Relaxed structures: Ti2Al3Pt3

In Ti2Al3Pt3, every Pt atom was replaced by Co, Ru or Ir. Each began in the structure of Ti2Al3Pt3, and the atoms and the lattice relaxed within its symmetry.

Ti2Al3Pt3 (R-3m), relaxed in r2SCAN (our DFT code):
{"group": "R-3m", "cell": {"a": 5.569, "c": 27.223}, "sites": [["Al", "18h", 0.0008, 0.5004, 0.1205], ["Pt", "18h", 0.008, 0.504, 0.6221], ["Ti", "6c", 0, 0, 0.1327], ["Ti", "6c", 0, 0, 0.3673]]}

Ti2Al3Pt3 (R-3m), relaxed in PBEsol (our DFT code):
{"group": "R-3m", "cell": {"a": 5.543, "c": 27.128}, "sites": [["Al", "18h", 0.0004, 0.5002, 0.1205], ["Pt", "18h", 0.0077, 0.5039, 0.6226], ["Ti", "6c", 0, 0, 0.1326], ["Ti", "6c", 0, 0, 0.3675]]}

Ti2Al3Pt3 (R-3m), relaxed in BEEF-vdW (VASP):
{"group": "R-3m", "cell": {"a": 5.615, "c": 27.451}, "sites": [["Al", "18h", 0.0021, 0.501, 0.1208], ["Pt", "18h", 0.0068, 0.5034, 0.6219], ["Ti", "6c", 0, 0, 0.133], ["Ti", "6c", 0, 0, 0.3675]]}

Ti2Al3Pt3 (R-3m), relaxed in HSE06 (our DFT code):
{"group": "R-3m", "cell": {"a": 5.554, "c": 27.212}, "sites": [["Al", "18h", 0.0009, 0.5005, 0.6202], ["Pt", "18h", 0.0086, 0.5043, 0.1224], ["Ti", "6c", 0, 0, 0.1328], ["Ti", "6c", 0, 0, 0.3668]]}

Ti2Al3Co3 (R-3m), relaxed in PBEsol (our DFT code):
{"group": "R-3m", "cell": {"a": 5.345, "c": 25.236}, "sites": [["Al", "18h", 0.0045, 0.5022, 0.8816], ["Co", "18h", 0.0172, 0.5086, 0.6259], ["Ti", "6c", 0, 0, 0.1213], ["Ti", "6c", 0, 0, 0.3627]]}

Ti2Al3Co3 (R-3m), relaxed in BEEF-vdW (VASP):
{"group": "R-3m", "cell": {"a": 5.402, "c": 25.543}, "sites": [["Al", "18h", 0.0038, 0.5019, 0.8811], ["Co", "18h", 0.0158, 0.5079, 0.6257], ["Ti", "6c", 0, 0, 0.1219], ["Ti", "6c", 0, 0, 0.3632]]}

Ti2Al3Ru3 (R-3m), relaxed in PBEsol (our DFT code):
{"group": "R-3m", "cell": {"a": 5.52, "c": 26.38}, "sites": [["Al", "18h", 0.0042, 0.5021, 0.879], ["Ru", "18h", 0.0065, 0.5032, 0.6247], ["Ti", "6c", 0, 0, 0.122], ["Ti", "6c", 0, 0, 0.3663]]}

Ti2Al3Ru3 (R-3m), relaxed in BEEF-vdW (VASP):
{"group": "R-3m", "cell": {"a": 5.582, "c": 26.627}, "sites": [["Al", "18h", 0.0033, 0.5016, 0.8786], ["Ru", "18h", 0.006, 0.503, 0.6243], ["Ti", "6c", 0, 0, 0.1226], ["Ti", "6c", 0, 0, 0.3665]]}

Ti2Al3Ir3 (R-3m), relaxed in PBEsol (our DFT code):
{"group": "R-3m", "cell": {"a": 5.536, "c": 26.422}, "sites": [["Al", "18h", 0.0036, 0.5018, 0.3788], ["Ir", "18h", 0.0052, 0.5026, 0.1235], ["Ti", "6c", 0, 0, 0.1326], ["Ti", "6c", 0, 0, 0.376]]}

Ti2Al3Ir3 (R-3m), relaxed in BEEF-vdW (VASP):
{"group": "R-3m", "cell": {"a": 5.597, "c": 26.662}, "sites": [["Al", "18h", 0.0027, 0.5013, 0.8785], ["Ir", "18h", 0.0051, 0.5026, 0.6231], ["Ti", "6c", 0, 0, 0.1246], ["Ti", "6c", 0, 0, 0.3675]]}

Ti2Al3Ir3 (R-3m), relaxed in HSE06 (our DFT code):
{"group": "R-3m", "cell": {"a": 5.561, "c": 26.329}, "sites": [["Al", "18h", 0.0044, 0.5022, 0.8787], ["Ir", "18h", 0.0056, 0.5028, 0.6232], ["Ti", "6c", 0, 0, 0.1225], ["Ti", "6c", 0, 0, 0.3671]]}

Ti2Al3Co3 (R-3m), held on the lattice of Ti2Al3Pt3, relaxed in r2SCAN (our DFT code):
{"group": "R-3m", "cell": {"a": 5.569, "c": 27.226}, "sites": [["Al", "18h", 0.0057, 0.5029, 0.885], ["Co", "18h", 0.0211, 0.5106, 0.6265], ["Ti", "6c", 0, 0, 0.1202], ["Ti", "6c", 0, 0, 0.3598]]}

Ti2Al3Co3 (R-3m), held on the lattice of Ti2Al3Pt3, relaxed in PBEsol (our DFT code):
{"group": "R-3m", "cell": {"a": 5.543, "c": 27.128}, "sites": [["Al", "18h", 0.0054, 0.5027, 0.8855], ["Co", "18h", 0.0232, 0.5116, 0.6268], ["Ti", "6c", 0, 0, 0.1209], ["Ti", "6c", 0, 0, 0.3592]]}

Ti2Al3Co3 (R-3m), held on the lattice of Ti2Al3Pt3, relaxed in BEEF-vdW (VASP):
{"group": "R-3m", "cell": {"a": 5.615, "c": 27.451}, "sites": [["Al", "18h", 0.0051, 0.5025, 0.8846], ["Co", "18h", 0.0207, 0.5103, 0.6264], ["Ti", "6c", 0, 0, 0.1223], ["Ti", "6c", 0, 0, 0.3599]]}
